Relaxed structures from a DFT study of the aqueous equilibrium [Ga(H2O)6]³⁺ + C7H6N2 ⇌ [Ga(C7H6N2)(H2O)5]³⁺ + H2O; ligand, in any protonation state: benzimidazole

They can include metastable forms and fragments. Learned potentials proposed many of the starting structures.

A dissolved species (7 C, 1 Ga, 16 H, 2 N and 5 O atoms, charge +3, singlet), relaxed in B3LYP-D4 in a continuum of water:
31
pbc="F F F"
Ga 0.248 -1.052 1.218
C 0.461 2.096 -1.576
C -0.021 2.8 -2.683
C -1.201 2.331 -3.254
C -1.874 1.204 -2.732
C -1.389 0.505 -1.63
C -0.199 0.965 -1.051
N 0.547 0.512 0.044
C 1.592 1.332 0.165
N 1.578 2.282 -0.776
H 0.506 3.672 -3.074
H -1.618 2.847 -4.121
H -2.8 0.872 -3.206
H -1.92 -0.359 -1.231
H 2.367 1.251 0.924
O -0.325 -2.267 -0.289
O -1.648 -0.558 1.685
O 0.892 -0.034 2.845
O 0.032 -2.642 2.47
O 2.148 -1.703 0.985
H 2.281 3.014 -0.875
H -1.277 -2.46 -0.361
H 0.14 -3.121 -0.35
H -2.146 0.073 1.136
H -2.256 -1.289 1.897
H 1.588 -0.45 3.383
H 0.201 0.267 3.462
H -0.243 -2.446 3.384
H -0.531 -3.374 2.159
H 2.521 -1.694 0.086
H 2.349 -2.576 1.366

A dissolved species (7 C, 1 Ga, 16 H, 2 N and 5 O atoms, charge +3, singlet), relaxed in B3LYP-D4 in a continuum of water:
31
pbc="F F F"
Ga -0.479 0.83 1.323
C -0.025 -0.831 -2.528
C 0.627 -1.65 -3.453
C 1.721 -2.372 -2.982
C 2.142 -2.278 -1.637
C 1.49 -1.459 -0.72
C 0.39 -0.724 -1.183
N -0.478 0.171 -0.544
C -1.362 0.57 -1.459
N -1.127 0.002 -2.646
H 0.289 -1.718 -4.488
H 2.265 -3.027 -3.667
H 3.002 -2.865 -1.307
H 1.82 -1.398 0.317
H -2.175 1.27 -1.279
O -2.5 0.859 1.38
O -0.553 1.556 3.22
O -0.56 2.759 0.73
O -0.511 -1.021 2.125
O 1.529 0.956 1.441
H 0.012 3.029 -0.012
H 0.251 1.456 3.761
H -2.925 0.129 1.864
H -0.159 -1.781 1.629
H 1.977 0.287 1.989
H -1.3 1.263 3.772
H 1.894 1.822 1.699
H -1.678 0.164 -3.489
H -0.196 -1.111 3.042
H -2.927 1.682 1.677
H -0.455 3.432 1.425

A dissolved species (7 C, 1 Ga, 16 H, 2 N and 5 O atoms, charge +3, singlet), relaxed in B3LYP-D4 in a continuum of water:
31
pbc="F F F"
Ga 0.552 -0.781 1.32
C 0.002 1.756 -2.002
C -0.729 2.212 -3.102
C -1.957 1.598 -3.331
C -2.435 0.571 -2.487
C -1.703 0.119 -1.393
C -0.462 0.727 -1.155
N 0.507 0.526 -0.165
C 1.492 1.392 -0.408
N 1.232 2.137 -1.488
H -0.349 3.008 -3.744
H -2.567 1.919 -4.179
H -3.407 0.118 -2.699
H -2.084 -0.67 -0.746
H 2.399 1.491 0.185
O 0.679 -2.107 2.859
O -1.249 -0.247 2.055
O 2.408 -1.401 0.824
O -0.223 -2.283 0.217
O 1.421 0.553 2.567
H 2.235 0.276 3.024
H 0.078 -2.873 2.829
H 2.592 -1.55 -0.121
H -1.923 0.159 1.482
H 0.29 -3.111 0.2
H 1.848 2.86 -1.857
H 0.842 0.955 3.238
H -1.148 -2.529 0.396
H 2.738 -2.183 1.301
H -1.707 -0.897 2.617
H 0.628 -1.746 3.762

A dissolved species with 12 outer waters (7 C, 1 Ga, 40 H, 2 N and 17 O atoms, charge +3, singlet), relaxed in B3LYP-D4 in a continuum of water:
67
pbc="F F F"
Ga -0.451 0.479 -0.297
C -0.08 -1.241 -4.182
C 0.571 -2.043 -5.123
C 1.719 -2.703 -4.692
C 2.191 -2.567 -3.368
C 1.54 -1.765 -2.434
C 0.388 -1.089 -2.858
N -0.493 -0.238 -2.188
C -1.435 0.1 -3.062
N -1.229 -0.471 -4.259
H 0.191 -2.146 -6.141
H 2.263 -3.343 -5.39
H 3.092 -3.11 -3.069
H 1.907 -1.678 -1.414
H -2.274 0.758 -2.852
O -2.439 0.261 -0.168
O -0.359 1.197 1.571
O -0.812 2.341 -0.957
O -0.151 -1.386 0.452
O 1.537 0.778 -0.452
H -0.017 2.896 -1.216
H 0.524 1.146 2.043
H -2.788 -0.657 0.005
H -0.454 -2.131 -0.148
H 2.05 0.088 0.061
H -1.068 0.973 2.23
H 1.879 1.643 -0.114
H -1.826 -0.35 -5.075
H -0.649 -1.538 1.304
H -2.966 0.883 0.405
H -1.325 2.914 -0.33
O 2.616 2.97 0.792
H 3.577 3.007 0.668
H 2.478 2.436 1.613
O 2.028 1.108 2.696
H 2.112 1.066 3.68
H 2.4 0.277 2.332
O -3.808 1.93 1.404
H -4.755 2.065 1.252
H -3.358 2.786 1.201
O -3.315 -2.207 0.404
H -4.264 -2.364 0.52
H -2.907 -2.247 1.302
O 2.263 1.079 5.426
H 2.084 0.215 5.831
H 1.634 1.682 5.853
O 2.59 -1.103 1.1
H 3.273 -1.683 0.682
H 1.734 -1.564 1.003
O -2.36 0.653 3.293
H -3.052 1.126 2.77
H -2.335 1.069 4.168
O -2.174 3.994 0.719
H -2.516 4.792 0.283
H -1.624 4.319 1.45
O -1.244 -3.313 -1.014
H -1.022 -4.215 -0.736
H -2.119 -3.123 -0.608
O 4.508 -2.603 -0.136
H 4.237 -2.787 -1.05
H 4.663 -3.479 0.253
O -1.708 -1.877 2.575
H -1.977 -1.019 2.985
H -1.445 -2.465 3.299
O 1.215 3.968 -1.435
H 1.77 3.753 -2.201
H 1.766 3.756 -0.652
